Relaxed structures from a DFT study of these cases:
- Pd on Ti's site in TiSi2 (Fddd)
- Pd on Si's site in TiSi2 (Fddd)

They can include metastable forms and reference structures, such as a clean host or a free molecule. Learned potentials proposed many of the starting structures, and made any amorphous part.

A periodic cell (PdSi128Ti63), relaxed in r2SCAN:
192
Lattice="9.5576 8.2293 8.5228 -9.5576 -8.2293 8.5228 9.5576 -8.2293 -8.5228" pbc="T T T"
Si 8.364 -8.948 -6.395
Ti 8.368 -6.184 -6.395
Si 4.778 -11.009 -4.256
Si 7.167 -9.566 -4.262
Ti 4.78 -8.229 -4.264
Si 7.167 -6.896 -4.264
Si 4.784 -5.45 -4.263
Si 9.551 -5.428 -4.258
Ti 11.938 -4.137 -4.254
Si 3.584 -13.062 -2.131
Ti 3.574 -10.277 -2.127
Si 5.975 -8.944 -2.136
Si 3.585 -7.507 -2.138
Si 8.366 -7.503 -2.13
Ti 5.978 -6.172 -2.131
Ti 10.755 -6.163 -2.135
Si 3.588 -4.827 -2.135
Si 8.363 -4.833 -2.13
Si 13.143 -4.837 -2.123
Si 5.98 -3.387 -2.134
Si 10.756 -3.378 -2.124
Ti 13.132 -2.067 -2.134
Si 2.396 -13.657 -0.003
Ti 0.009 -12.366 -0.007
Ti 4.759 -12.327 0.013
Si 2.397 -11.061 -0.001
Si 4.779 -9.582 -0.011
Ti 2.381 -8.207 -0.007
Ti 7.166 -8.224 -0.003
Si 4.774 -6.882 -0.005
Si 9.56 -6.893 -0.002
Si 11.946 -5.455 0.001
Si 2.39 -5.439 -0.01
Si 7.169 -5.447 0
Ti 4.78 -4.113 -0.004
Ti 9.557 -4.116 0.005
Si 2.391 -2.772 -0.002
Si 7.169 -2.78 -0.005
Si 11.952 -2.781 0.007
Si 4.78 -1.336 0
Si 9.553 -1.334 0.007
Si 14.336 -1.335 -0.005
Ti 2.392 -0.005 -0.004
Ti 7.167 0 0.002
Ti 11.948 0.001 0.005
Ti 16.725 -0.002 -0.004
Si 1.195 -13.199 2.131
Si -1.268 -11.696 2.095
Pd 1.195 -10.287 2.131
Ti 5.963 -10.287 2.131
Si 3.657 -8.878 2.095
Si 8.359 -8.948 2.128
Si 5.978 -7.496 2.13
Si 1.195 -7.374 2.131
Ti -1.19 -6.16 2.134
Ti 3.579 -6.16 2.128
Ti 8.362 -6.172 2.13
Si 1.195 -4.816 2.131
Si 5.973 -4.837 2.129
Si 10.752 -4.833 2.131
Si -1.194 -3.396 2.133
Si 3.583 -3.396 2.128
Si 8.362 -3.393 2.131
Si 13.143 -3.393 2.131
Ti 1.195 -2.057 2.131
Ti 5.976 -2.057 2.131
Ti 10.752 -2.057 2.131
Ti 15.528 -2.057 2.131
Si 3.583 -0.719 2.133
Si 8.362 -0.721 2.131
Si 13.143 -0.721 2.131
Si 1.195 0.701 2.131
Si 5.973 0.723 2.133
Si 10.752 0.718 2.131
Si 15.532 0.723 2.129
Ti 3.579 2.046 2.134
Ti 8.362 2.057 2.132
Ti 13.142 2.057 2.13
Si 3.657 -11.696 2.167
Si -1.268 -8.878 2.167
Ti -2.369 -12.327 4.248
Ti 4.759 -8.246 4.248
Si -0.008 -11.061 4.262
Si 4.779 -10.991 4.273
Si -2.389 -9.582 4.273
Si 7.172 -9.568 4.256
Si 2.397 -9.513 4.262
Ti -4.777 -8.224 4.265
Ti 0.009 -8.207 4.269
Si -2.385 -6.882 4.266
Si 2.396 -6.916 4.265
Si 7.163 -6.894 4.26
Si 9.559 -5.455 4.26
Si -4.779 -5.447 4.261
Si -0.001 -5.439 4.271
Si 4.78 -5.448 4.258
Ti -2.39 -4.113 4.265
Ti 2.392 -4.11 4.265
Ti 7.167 -4.115 4.259
Ti 11.948 -4.116 4.257
Si -0.002 -2.772 4.263
Si 4.78 -2.778 4.261
Si 9.553 -2.781 4.255
Si 2.391 -1.343 4.263
Si 7.169 -1.335 4.267
Si 11.952 -1.334 4.255
Ti -0.002 -0.005 4.265
Ti 4.78 -0.002 4.265
Ti 9.557 0.001 4.257
Si 2.39 1.325 4.271
Si 7.169 1.332 4.261
Si 11.946 1.341 4.26
Si 4.774 2.768 4.266
Si 9.56 2.778 4.263
Ti 7.166 4.109 4.265
Ti -5.972 -10.282 6.39
Ti -1.185 -10.277 6.389
Si 1.191 -8.966 6.399
Si 5.967 -8.957 6.389
Si -3.586 -8.944 6.397
Si -5.977 -7.503 6.391
Si -1.196 -7.507 6.4
Si 3.584 -7.511 6.393
Si 8.359 -7.517 6.388
Ti -3.589 -6.172 6.392
Ti 1.192 -6.181 6.388
Ti 5.969 -6.172 6.392
Ti 10.75 -6.163 6.397
Si -1.198 -4.827 6.397
Si 3.581 -4.841 6.393
Si 8.362 -4.837 6.384
Si -3.59 -3.387 6.395
Si 1.195 -3.395 6.395
Si 5.972 -3.4 6.387
Si 10.749 -3.378 6.385
Ti -1.196 -2.053 6.394
Ti 3.586 -2.062 6.394
Ti 8.373 -2.067 6.396
Si 1.194 -0.72 6.395
Si 5.98 -0.727 6.395
Si 10.756 -0.737 6.385
Si 3.588 0.713 6.397
Si 8.363 0.718 6.392
Ti 10.755 2.049 6.397
Ti 5.978 2.057 6.392
Si 8.366 3.389 6.391
Si 5.975 4.829 6.397
Si 10.752 4.834 6.389
Ti 8.361 6.168 6.39
Si -4.778 -6.896 8.526
Si 0.001 -6.889 8.524
Si 4.778 -6.897 8.523
Si 9.556 -6.905 8.513
Si -2.394 -5.45 8.524
Si 2.387 -5.451 8.521
Si 7.173 -5.462 8.518
Ti -0.002 -4.113 8.525
Ti 4.781 -4.12 8.519
Si -2.386 -2.776 8.528
Si 2.39 -2.78 8.525
Si 7.168 -2.762 8.512
Si -0.001 -1.335 8.525
Si 4.775 -1.339 8.528
Si 9.55 -1.283 8.522
Ti 2.392 -0.001 8.525
Ti 7.188 -0.017 8.536
Si 4.784 1.335 8.524
Si 9.551 1.313 8.52
Si 7.167 2.781 8.526
Ti 4.78 4.115 8.525
Ti 9.555 4.119 8.519
Si 7.167 5.451 8.523
Si 9.556 6.886 8.521
Si -3.58 -4.848 10.654
Si 1.195 -4.835 10.654
Si 5.969 -4.848 10.653
Si -1.199 -3.396 10.656
Si 3.588 -3.396 10.651
Ti 1.195 -2.057 10.654
Ti 5.984 -2.057 10.654
Si 3.588 -0.718 10.656
Si 1.195 0.72 10.654
Si 5.969 0.734 10.654
Ti 3.585 2.058 10.654
Si 5.974 3.392 10.656
Ti 2.392 -4.113 12.782
Si -0.001 -2.78 12.782
Si 4.775 -2.776 12.779
Si 2.39 -1.335 12.782
Ti -0.002 -0.001 12.782
Si 2.387 1.336 12.786
Si 1.195 -0.72 14.912

A periodic cell (PdSi127Ti64), relaxed in r2SCAN:
192
Lattice="9.5576 8.2293 8.5228 -9.5576 -8.2293 8.5228 9.5576 -8.2293 -8.5228" pbc="T T T"
Si 8.426 -8.911 -6.403
Si 7.167 -9.567 -4.269
Ti 4.776 -8.23 -4.26
Si 7.162 -6.906 -4.252
Si 9.578 -5.485 -4.259
Ti 7.162 -4.119 -4.262
Ti 9.527 -8.249 -4.177
Si 3.583 -13.059 -2.128
Ti 3.583 -10.288 -2.131
Si 5.97 -8.952 -2.127
Si 3.582 -7.509 -2.128
Si 8.347 -7.494 -2.096
Ti 5.968 -6.169 -2.127
Ti 10.75 -6.172 -2.106
Si 3.582 -4.831 -2.128
Si 8.364 -4.83 -2.134
Si 13.141 -4.837 -2.131
Si 5.976 -3.393 -2.126
Si 10.75 -3.399 -2.132
Ti 8.364 -2.058 -2.131
Si 2.369 -13.715 -0.003
Ti -0.001 -12.34 0.005
Si 2.389 -11.006 0.001
Si 0.001 -9.566 0.002
Si 4.774 -9.569 0.001
Ti 2.388 -8.231 0.001
Ti 7.161 -8.231 0.012
Si 0 -6.895 -0.002
Si 4.777 -6.897 0.003
Si 9.554 -6.893 0.014
Si 2.391 -5.457 0.001
Si 7.167 -5.45 0.003
Si 11.95 -5.45 0.007
Ti 0.002 -4.122 0.003
Ti 4.778 -4.116 0.002
Ti 9.556 -4.117 0.001
Si 2.392 -2.783 -0.001
Si 7.168 -2.775 0.003
Si 11.946 -2.778 -0.001
Si 0.01 -1.329 -0.004
Si 4.78 -1.337 0.007
Si 9.558 -1.338 -0.001
Si 14.333 -1.34 -0.002
Ti 7.171 -0.001 -0.002
Ti 11.946 -0.002 -0.001
Ti 16.721 -0.006 -0.003
Ti -1.222 -14.39 2.132
Si 1.195 -13.12 2.131
Si -1.191 -11.627 2.136
Si 3.581 -11.627 2.125
Ti 1.195 -10.287 2.131
Ti 5.974 -10.286 2.129
Si -1.193 -8.949 2.129
Si 3.582 -8.949 2.132
Si 8.362 -8.949 2.131
Si 1.195 -7.507 2.131
Si 5.971 -7.508 2.135
Ti -1.194 -6.177 2.129
Ti 3.583 -6.177 2.133
Ti 8.359 -6.171 2.133
Si 1.195 -4.848 2.131
Si 5.972 -4.835 2.131
Si 10.752 -4.832 2.131
Si -1.197 -3.39 2.131
Si 3.586 -3.39 2.131
Si 8.363 -3.395 2.131
Si 13.142 -3.395 2.13
Ti 1.195 -2.085 2.131
Ti 5.971 -2.054 2.135
Ti 10.752 -2.055 2.131
Ti 15.533 -2.054 2.126
Si 3.521 -0.682 2.142
Si 8.364 -0.721 2.132
Si 13.141 -0.721 2.13
Si 5.976 0.715 2.128
Si 10.752 0.72 2.131
Si 15.528 0.715 2.133
Pd 1.195 0.756 2.131
Ti 8.365 2.056 2.131
Ti 13.139 2.056 2.131
Ti 2.391 -12.34 4.257
Si -4.781 -11.01 4.263
Si 0 -11.006 4.261
Si 4.781 -11.004 4.258
Si -2.385 -9.569 4.26
Si 2.389 -9.566 4.259
Si 7.166 -9.563 4.26
Ti 0.001 -8.231 4.26
Ti 4.777 -8.227 4.263
Ti 9.553 -8.227 4.25
Si -2.387 -6.897 4.259
Si 2.389 -6.895 4.263
Si 7.167 -6.89 4.263
Si -0.001 -5.457 4.26
Si 9.554 -5.45 4.254
Si 4.777 -5.446 4.261
Ti -2.389 -4.116 4.259
Ti 2.387 -4.122 4.259
Ti 7.166 -4.113 4.261
Ti 11.949 -4.117 4.26
Si -0.003 -2.783 4.263
Si 4.777 -2.777 4.262
Si 9.558 -2.778 4.263
Si 14.337 -2.775 4.259
Si 2.38 -1.329 4.266
Si 7.172 -1.34 4.264
Si 11.947 -1.338 4.262
Ti 4.784 -0.006 4.264
Ti 9.559 -0.002 4.262
Si 2.375 1.334 4.286
Si 7.172 1.34 4.26
Si 11.945 1.337 4.262
Si 4.784 2.777 4.264
Si 9.558 2.777 4.262
Si 14.329 2.776 4.264
Ti 7.17 4.117 4.263
Ti 11.945 4.116 4.263
Ti -5.976 -10.276 6.393
Ti 3.584 -10.289 6.387
Si -3.581 -8.952 6.388
Si 1.194 -8.951 6.391
Si 5.972 -8.95 6.389
Si -5.957 -7.494 6.358
Si -1.192 -7.509 6.39
Si 3.584 -7.51 6.393
Si 8.364 -7.504 6.387
Ti -3.579 -6.169 6.388
Ti 1.195 -6.172 6.392
Ti 5.97 -6.171 6.391
Ti 10.755 -6.172 6.368
Si -1.192 -4.831 6.39
Si 3.582 -4.836 6.392
Si 8.364 -4.837 6.392
Si -3.586 -3.393 6.388
Si 1.198 -3.397 6.39
Si 5.972 -3.394 6.391
Si 10.754 -3.399 6.393
Ti 3.586 -2.057 6.394
Ti 8.363 -2.059 6.397
Ti -1.192 -2.047 6.391
Si 1.207 -0.716 6.424
Si 5.975 -0.72 6.395
Si 10.753 -0.722 6.393
Si 3.583 0.725 6.397
Si 8.363 0.719 6.391
Ti 5.977 2.058 6.393
Ti 10.752 2.057 6.392
Si 8.364 3.394 6.393
Si 5.975 4.835 6.394
Si 10.749 4.832 6.394
Ti 8.361 6.172 6.391
Ti -7.138 -8.249 8.439
Si -4.773 -6.906 8.514
Si 0.002 -6.892 8.522
Si 4.775 -6.889 8.524
Si 9.572 -6.896 8.498
Si -2.382 -5.453 8.52
Si 2.389 -5.452 8.523
Si 7.163 -5.452 8.521
Ti -4.773 -4.119 8.524
Ti 0.002 -4.113 8.521
Ti 4.777 -4.112 8.521
Si -2.387 -2.78 8.522
Si 2.39 -2.775 8.525
Si 7.166 -2.775 8.527
Si -0.001 -1.338 8.53
Si 4.781 -1.334 8.524
Ti 2.394 0.002 8.534
Ti 7.17 0.002 8.522
Si 4.78 1.339 8.522
Si 7.17 2.783 8.523
Ti 4.781 4.116 8.523
Si 7.17 5.452 8.522
Si 5.976 0.722 10.649
Ti -5.946 -6.161 10.652
Si -3.566 -4.825 10.651
Si 1.195 -4.835 10.654
Si 5.955 -4.825 10.656
Si -1.193 -3.395 10.653
Si 3.582 -3.395 10.654
Ti 1.195 -2.057 10.654
Ti 5.973 -2.057 10.655
Si 3.585 -0.72 10.653
Si 1.195 0.719 10.654
Ti 3.588 2.058 10.651
Si 5.975 3.395 10.653
Si 0 -2.775 12.782
Si 2.391 -1.338 12.777
Ti 4.786 -0.002 12.773
Si 2.393 1.337 12.771
Si 4.78 2.779 12.782
Si 1.182 -0.716 14.883
